Relaxed surfaces of Ce2Co12P7 (P-6)

Miller indices refer to the conventional cell with roughly a = 9.0 Å, c = 3.6 Å. A slab's termination, or an adsorbate's site, needn't be the most stable one. Unless it was free, the lattice is the bulk crystal's, which may come from another functional.

A (10-10) slab (4 Ce, 24 Co and 14 P atoms, net moment 15.5 μB), relaxed in r2SCAN with the first 16 atoms held:
42
Lattice="3.6404 0 0 0 8.9708 0 0 0 30.0088" pbc="T T F"
Co 0 1.401 12.162
Co 1.82 3.03 13.189
P 1.82 5.338 13.449
Co 0 6.712 13.648
Ce 1.82 0 13.961
P 0 2.207 14.249
Co 0 4.37 14.45
Co 1.82 6.003 15.559
Co 1.82 2.867 15.733
P 0 7.618 15.729
Co 0 0.858 16.075
P 0 4.485 16.551
Co 1.82 8.125 16.972
P 1.82 1.373 17.363
Co 0 6.363 17.501
Co 0 2.724 17.702
P 0 3.106 7.988
Co 1.82 1.327 8.184
Co 1.82 7.739 8.302
Co 0 5.228 8.503
P 0 8.94 8.477
Co 1.82 3.605 9.199
P 1.82 5.898 9.565
Co 0 1.812 9.765
Co 0 7.26 9.928
Co 1.82 0.08 10.596
P 1.82 2.253 11.08
Ce 0 4.479 11.367
Co 1.82 6.774 11.711
P 0 8.118 11.902
Co 1.82 4.594 18.323
P 1.82 6.743 18.837
Ce 0 0 19.201
Co 1.82 2.318 19.448
P 0 3.67 19.647
Co 0 5.841 19.896
Co 1.82 7.409 21.007
Co 0 2.177 21.201
P 1.82 1.014 21.409
Ce 1.82 4.325 21.848
P 0 6.599 21.96
Co 0 8.819 22.013

A (12-31) slab (10 Ce, 60 Co and 35 P atoms, net moment 39.8 μB), relaxed in r2SCAN with the first 33 atoms held:
105
Lattice="9.6813 0 0 -1.4185 11.4662 0 0 0 26.292" pbc="T T F"
P 0.782 5.305 11.228
Co 1.943 7.277 11.292
P 4.116 3.309 11.398
Co 5.154 5.351 11.458
P 9.575 0.069 11.645
P 7.686 3.123 12.361
P 8.263 7.957 12.567
P 2.061 11.368 12.578
Co 4.206 7.438 12.661
Co 0.765 9.304 12.695
Co 7.486 5.517 12.781
P 5.36 9.38 12.76
Ce 6.21 0.726 12.948
Co -0.079 4.12 13.031
Co 0.214 6.69 12.964
Co 5.596 3.574 13.124
Co 3.402 2.088 13.151
Co 1.476 0.363 13.277
Co 8.987 1.554 13.284
Ce 2.738 4.962 13.328
Co 7.541 10.289 13.366
P 2.15 7.786 13.514
Co 3.311 9.758 13.578
P 5.484 5.79 13.684
Co 6.523 7.832 13.744
P 1.263 2.55 13.931
P -0.626 5.604 14.647
P 4.849 2.383 14.864
Co 5.575 9.919 14.946
P -0.05 10.438 14.852
Co 3.553 0.319 14.981
P 8.147 0.395 15.046
Co -0.827 7.998 15.067
P 3.551 9.751 7.789
P 5.671 3.158 8.088
P -0.742 6.339 8.11
Ce 2.095 7.208 8.095
P 2.566 4.408 8.227
Co 4.865 0.519 8.447
Co 7.21 1.754 8.481
Co 1.482 2.504 8.49
Co 7.472 4.39 8.494
Ce -1.366 11.389 8.504
Co 1.473 10.171 8.584
Co 5.472 10.568 8.586
Co -0.743 8.453 8.656
Co 6.957 6.884 8.775
Co 4.84 8.092 8.79
P 9.05 2.804 8.937
Co 4.922 5.327 8.853
Co 0.493 4.791 8.992
P 2.801 0.842 9.084
Co 3.872 2.905 9.159
P 6.846 9.03 9.288
P 6.354 0.614 10.095
P 0.715 8.878 10.206
P 6.888 5.486 10.326
Co 2.825 4.954 10.356
P 3.957 6.869 10.432
Co 6.159 3.105 10.485
Co -0.757 6.786 10.552
Co 8.55 4.197 10.738
Ce 3.407 9.689 10.66
Co 8.232 1.61 10.767
Co 4.252 1.117 10.878
Co 0.618 11.058 10.865
Ce 1.376 2.445 11.007
Co 8.397 9.354 10.984
Co 6.231 10.502 11.015
Co 6.28 7.749 11.112
Co 1.602 9.166 15.224
Ce 7.571 3.235 15.262
Co 1.264 6.611 15.311
Co 4.751 4.571 15.404
Co 6.984 6.049 15.409
Co 2.83 2.812 15.507
Co 0.67 1.248 15.637
Co 0.656 4.025 15.569
Ce 4.123 7.433 15.658
Co 6.106 0.75 15.838
P 3.566 10.245 15.816
P 6.861 8.28 16.043
Co 7.852 10.327 15.975
P 2.598 5.015 16.205
P 0.789 8.162 16.998
Co 0.564 10.726 16.989
Co 8.335 0.949 17.238
P 2.813 1.508 17.241
Co 4.81 2.735 17.167
P 6.164 4.85 17.185
P -0.175 2.963 17.42
Co 4.396 0.111 17.495
Co 2.702 9.094 17.543
Co 8.427 8.649 17.617
Ce 8.936 5.841 17.662
Co 2.116 6.595 17.708
Co 6.07 7.018 17.667
Co 2.036 3.595 17.761
Co 4.128 5.256 17.802
Co 7.356 3.145 17.949
P 6.249 1.269 18.004
P 8.285 10.787 18.121
Co 0.937 1.263 18.192
Ce 5.522 9.915 18.208
P 4.013 7.455 18.541

A (21-31) slab (10 Ce, 60 Co and 35 P atoms, net moment 40.9 μB), relaxed in r2SCAN with the first 37 atoms held:
105
Lattice="9.6813 0 0 1.4185 11.4662 0 0 0 26.7479" pbc="T T F"
Co 2.214 9.626 11.371
Co 9.631 11.003 11.419
Ce 2.103 6.716 11.563
P 0.587 0.416 11.697
Co 5.896 0.649 11.724
P 1.995 3.847 11.714
Co 3.565 1.981 11.781
Co 7.666 9.459 11.918
P 5.575 10.952 11.944
P 5.566 2.903 11.979
Co 4.086 4.644 12.101
Co 9.006 7.12 12.361
Co 9.76 4.596 12.653
Co 1.155 2.259 12.935
Co 4.911 7.031 12.904
P 3.464 8.762 13.057
P 7.05 7.846 13.3
Co 3.391 11.19 13.277
P 8.478 11.262 13.347
Ce 6.944 4.962 13.468
Co 5.467 9.496 13.46
Co 9.108 0.641 13.656
Co 6.844 2.018 13.705
Ce 10.415 9.197 13.849
P 8.9 2.897 13.982
Co 4.527 3.13 14.009
P 10.308 6.328 14
Co 2.196 4.462 14.066
Co 4.878 0.474 14.204
P 2.787 1.967 14.23
P 4.197 5.384 14.264
Co 2.717 7.125 14.387
Co 7.638 9.601 14.647
Co 8.391 7.077 14.939
Co 9.467 4.74 15.22
Co 3.542 9.512 15.189
P 2.095 11.243 15.343
Co 1.577 1.383 8.01
Co 4.514 10.81 8.287
Co 7.662 2.144 8.556
P 6.214 3.819 8.553
P 7.528 7.421 8.645
P 9.783 2.925 8.702
Ce 1.518 11.362 8.654
Co 5.862 6.063 8.798
P 1.564 6.335 8.795
Co 8.181 4.706 8.896
Ce 3.376 4.122 9.037
Co 5.754 8.646 8.983
Co 3.639 7.148 9.182
Co 1.445 8.496 9.248
P 3.411 1.254 9.333
P 3.436 9.314 9.407
Co 8.346 9.427 9.539
P 6.914 0.303 9.651
Co 5.438 2.1 9.759
Co 9.273 6.952 9.75
Co 6.32 10.86 9.841
Co 0.706 4.62 10.046
Co 1.462 2.094 10.382
Co 6.293 4.516 10.682
Co 3.914 11.261 10.7
P 4.843 6.237 10.773
P 8.452 5.361 11.023
Co 6.883 7.134 10.98
P 9.835 8.787 11.017
Ce 8.319 2.463 11.127
Co 4.769 8.817 11.119
Co 0.649 2.206 15.54
P 5.658 10.322 15.633
Co 2.674 0.488 15.74
P 5.701 2.3 15.659
Ce 5.574 7.454 15.761
Co 7.738 3.136 16.009
Co 5.447 4.481 15.995
Ce 7.602 0.225 16.19
Co 3.153 5.619 16.218
Co 3.387 2.985 16.335
P 7.551 5.369 16.305
Co 10.528 6.941 16.347
P 8.913 8.793 16.282
P 1.4 4.396 16.484
P 2.863 7.927 16.564
Co 1.386 9.601 16.63
Co 4.805 0.689 17.02
Co 6.976 9.556 17.261
Co 0.73 0.536 17.494
Co 8.109 7.179 17.548
P 2.813 1.38 17.776
P 8.943 2.321 17.759
Co 9.113 4.717 17.773
Co 1.33 2.94 17.983
P 4.251 4.896 17.968
Co 6.264 5.67 18.087
Co 4.074 7.055 18.192
Co 1.957 5.507 18.32
Co 9.188 9.406 18.398
Ce 4.333 10.045 18.372
Ce 6.038 2.69 18.55
P 6.164 7.837 18.542
Co 1.853 8.091 18.54
P 7.601 11.189 18.635
P 9.858 6.775 18.675
P 1.438 10.315 18.741
Co 8.241 0.496 18.782

A (0001) slab (6 Ce, 36 Co and 21 P atoms, net moment 29 μB), relaxed in r2SCAN with the first 21 atoms held:
63
Lattice="8.9708 0 0 -4.4854 7.769 0 0 0 24.681" pbc="T T F"
Ce 0 0 11.43
Co 6.247 1.439 11.43
Co 2.608 1.639 11.43
P 4.485 2.59 11.43
Co -0.858 3.066 11.43
P 1.352 3.411 11.43
Co 4.601 4.691 11.43
P -2.207 4.892 11.43
Co 2.259 5.493 11.43
Co -1.401 6.979 11.43
P 0.855 7.234 11.43
P 2.226 0.3 13.251
Co 4.385 0.779 13.251
P 7.598 1.777 13.251
Co 0.846 2.169 13.251
Co 6.104 3.408 13.251
Co 2.967 3.582 13.251
Ce 0 5.179 13.251
P 3.632 5.692 13.251
Co -3.03 5.952 13.251
Co 2.184 7.417 13.251
Ce 0 0 7.517
P 0.887 3.191 7.494
P -2.165 5.405 7.494
P 1.278 6.941 7.494
Co -1.322 3.214 7.831
Co 2.363 5.017 7.831
Co -1.041 7.307 7.831
Co 6.116 1.29 7.948
Co 2.544 1.828 7.948
P 4.485 2.59 7.922
Co 4.796 4.652 7.948
Ce 0 5.179 9.457
P 2.206 0.355 9.597
P 7.56 1.733 9.597
Co 0.787 2.208 9.588
P 3.69 5.681 9.597
Co -2.966 5.983 9.588
Co 2.179 7.346 9.588
Co 4.378 0.97 9.741
Co 5.942 3.306 9.741
Co 3.136 3.493 9.741
P 4.485 2.59 14.916
Co 6.273 1.42 14.977
Co 2.579 1.626 14.977
Co 4.604 4.723 14.977
Co -0.862 3.081 15.1
P 1.327 3.421 15.107
P -2.186 4.909 15.107
Co 2.248 5.482 15.1
Co -1.386 6.975 15.1
P 0.859 7.208 15.107
Ce 0 0 15.21
Co 4.39 1.016 16.628
Co 5.896 3.294 16.628
Co 3.17 3.459 16.628
P 2.297 0.301 16.943
P 7.562 1.839 16.943
Co 0.915 2.154 16.871
P 3.597 5.63 16.943
Co -3.077 5.9 16.871
Co 2.162 7.484 16.871
Ce 0 5.179 17.068

A (11-21) slab (8 Ce, 48 Co and 28 P atoms, net moment 32.7 μB), relaxed in r2SCAN with the first 32 atoms held:
84
Lattice="9.6813 0 0 -2.7874 9.2714 0 0 0 26.8968" pbc="T T F"
Co 5.596 2.387 11.489
Co -0.079 2.939 11.534
Co 7.486 4.355 11.636
P 1.263 1.196 12.019
Ce 2.738 3.682 12.03
Co 4.206 6.246 11.993
P -1.419 6.772 12.03
Co 0.214 5.446 12.103
Co 0.765 8.047 12.487
P 5.484 4.397 12.578
P 5.36 8.104 12.569
P 4.849 0.804 12.882
P 2.15 6.373 12.906
Co 6.523 6.361 13.14
Ce 7.578 1.512 13.443
Co -2.141 8.836 13.38
P -0.626 3.979 13.466
Co 3.311 8.268 13.454
Co 2.845 1.079 13.673
Co 0.675 2.231 13.974
Co 4.77 2.781 13.976
Co 6.965 4.228 14.316
Co 1.29 4.78 14.36
Co -0.827 6.196 14.463
P 2.632 3.037 14.846
Co 5.575 8.087 14.82
Ce 4.107 5.523 14.856
Co 1.583 7.287 14.929
P -0.05 8.613 14.856
Co 4.922 0.616 15.313
P -0.165 0.673 15.395
P 6.853 6.238 15.405
P 6.259 0.351 7.818
Ce 1.873 7.023 7.765
Co 7.056 6.73 8.232
Co 4.796 7.849 8.398
Co -0.811 8.171 8.457
Co 4.242 0.608 8.725
Co 8.161 1.008 8.802
Ce 1.407 1.836 8.957
Co 6.199 2.457 8.999
P 6.963 4.821 9.165
P 6.76 8.677 9.161
Co 8.614 3.539 9.338
Co 2.845 4.363 9.486
P 4.13 2.574 9.723
P 3.96 6.247 9.71
Co -0.849 6.112 9.895
P 0.748 4.525 10.048
P 0.677 8.27 10.028
Co 5.2 4.55 10.31
Co 1.865 6.452 10.566
Co 6.245 7 10.621
Ce 3.402 8.917 10.608
P 7.696 2.116 10.656
Co -1.311 8.538 10.88
Co 8.994 0.384 11.174
Co 3.389 0.94 11.155
P 6.237 2.652 15.678
P 3.569 8.179 15.752
Co -1.832 8.199 15.917
Co 7.48 0.808 16.231
Co 2.039 1.344 16.166
Ce -0.702 3.406 16.306
Co 4.22 2.881 16.439
P 0.758 5.844 16.407
Co 2.047 4.079 16.793
Co 6.14 4.648 16.842
Co 0.571 8.321 17.014
Co 2.663 6.654 17.14
Co -1.335 6.117 17.207
Co 0.031 0.667 17.634
P 3.988 4.866 17.644
P 4.187 1.159 17.748
Co 3.001 9.053 17.714
Co 6.3 2.439 17.927
Ce 5.567 7.267 18.007
P -1.395 8.156 18.081
P 1.17 2.594 18.306
P 7.657 0.788 18.459
P 7.584 4.456 18.517
Co 2.301 0.734 18.636
Co 3.342 3.038 18.725
Co 8.73 2.62 18.911

A (20-21) slab (8 Ce, 48 Co and 28 P atoms, net moment 32.8 μB), relaxed in r2SCAN with the first 31 atoms held:
84
Lattice="8.9708 0 0 4.4854 10.6474 0 0 0 25.9942" pbc="T T F"
P 4.485 9.358 11.008
P 11.196 6.442 11.246
Co 7.453 0.679 11.658
Co 6.745 3.318 11.679
Co 6.67 5.967 11.691
Co 11.579 8.664 11.658
Co 1.618 0.552 11.777
Co 6.247 8.518 11.795
P 2.278 2.88 12.09
Co 9.087 2.733 12.228
Co 9.817 10.295 12.624
Co 10.426 4.897 12.693
Ce 8.971 7.468 12.779
P 8.118 4.708 12.871
P 7.598 10.01 12.892
P 5.838 1.799 13.102
P 5.34 7.078 13.145
Ce 4.485 4.334 13.222
Co 3.627 1.547 13.339
Co 3.084 6.892 13.319
Co 4.385 9.281 13.574
P 8.971 1.2 13.664
P 11.196 8.932 13.902
Co 7.093 0.506 14.314
Co 7.453 3.168 14.314
Co 6.745 5.807 14.336
Co 6.67 8.456 14.348
Co 1.618 3.041 14.433
Co 1.762 0.36 14.451
P 2.278 5.369 14.746
Co 9.087 5.222 14.884
P 5.347 2.168 7.826
P 10.159 7.23 7.81
Ce 9.063 9.858 7.785
Co 8.038 7.148 8.132
Co 3.182 2.011 8.161
Co 4.48 4.315 8.494
P 4.514 7.057 8.476
P 2.368 3.959 8.696
Co 2.642 6.185 8.99
Co 6.729 0.799 9.078
Co 6.656 3.373 9.136
Co 6.219 6.108 9.222
Co 12.132 8.811 9.17
P 2.276 0.33 9.306
Co 5.896 8.716 9.269
Co 9.075 0.278 9.616
Ce 8.927 4.985 9.839
Co 1.486 2.395 10
Co 9.848 7.78 9.97
P 8.177 2.212 10.169
P 7.571 7.548 10.256
P 10.315 9.911 10.409
P 5.389 4.581 10.5
Ce 4.483 1.802 10.552
Co 8.101 9.694 10.631
Co 3.098 4.432 10.73
Co 4.375 6.867 10.931
Co 5.318 2.132 15.28
Co 10.401 7.389 15.294
P 8.065 7.181 15.526
Ce 8.968 9.958 15.483
P 3.138 1.852 15.569
P 5.845 4.295 15.722
Co 8.912 1.419 15.929
Co 3.634 4.046 15.935
P 5.303 9.639 15.877
Co 12.059 9.401 16.031
Ce 4.536 6.842 16.126
P 8.992 3.737 16.469
P 6.77 0.819 16.567
Co 7.06 2.956 16.874
Co 7.561 5.511 16.89
Co 6.797 8.436 16.892
Co 2.214 0.364 16.961
Co 10.587 5.501 16.965
Co 1.852 2.848 17.097
P 11.117 7.832 17.34
Co 8.974 7.64 17.494
Co 5.366 4.619 17.829
Co 10.325 9.83 17.813
P 3.149 4.438 18.114
P 8.116 9.707 18.227
Ce 4.542 1.904 18.26
